Relaxed crystal structures

RaMg2(AsO4)2 (R-3), relaxed in r2SCAN:
{"group": "R-3", "cell": {"a": 5.018, "c": 24.172}, "sites": [["Ra", "3a", 0, 0, 0], ["Mg", "6c", 0, 0, 0.1695], ["As", "6c", 0, 0, 0.4288], ["O", "6c", 0, 0, 0.36], ["O", "18f", 0.0064, 0.3494, 0.2154]]}

CaMg2(AsO4)2 (R-3), relaxed in r2SCAN:
{"group": "R-3", "cell": {"a": 4.973, "c": 21.01}, "sites": [["Ca", "3a", 0, 0, 0], ["Mg", "6c", 0, 0, 0.1743], ["As", "6c", 0, 0, 0.4171], ["O", "6c", 0, 0, 0.3385], ["O", "18f", -0.0025, 0.3553, 0.223]]}

BaMg2Sb2O8 (R-3), relaxed in r2SCAN:
{"group": "R-3", "cell": {"a": 5.194, "c": 23.807}, "sites": [["Ba", "3a", 0, 0, 0], ["Mg", "6c", 0, 0, 0.1698], ["Sb", "6c", 0, 0, 0.4251], ["O", "6c", 0, 0, 0.3473], ["O", "18f", -0.0172, 0.3275, 0.2162]]}

RaMg2Sb2O8 (R-3), relaxed in r2SCAN:
{"group": "R-3", "cell": {"a": 5.198, "c": 24.801}, "sites": [["Ra", "3a", 0, 0, 0], ["Mg", "6c", 0, 0, 0.1691], ["Sb", "6c", 0, 0, 0.4283], ["O", "6c", 0, 0, 0.3535], ["O", "18f", -0.0158, 0.3264, 0.2141]]}

SrMg2(AsO4)2 (R-3), relaxed in r2SCAN:
{"group": "R-3", "cell": {"a": 4.986, "c": 21.955}, "sites": [["Sr", "3a", 0, 0, 0], ["Mg", "6c", 0, 0, 0.1722], ["As", "6c", 0, 0, 0.4208], ["O", "6c", 0, 0, 0.3454], ["O", "18f", 0.001, 0.3522, 0.2206]]}
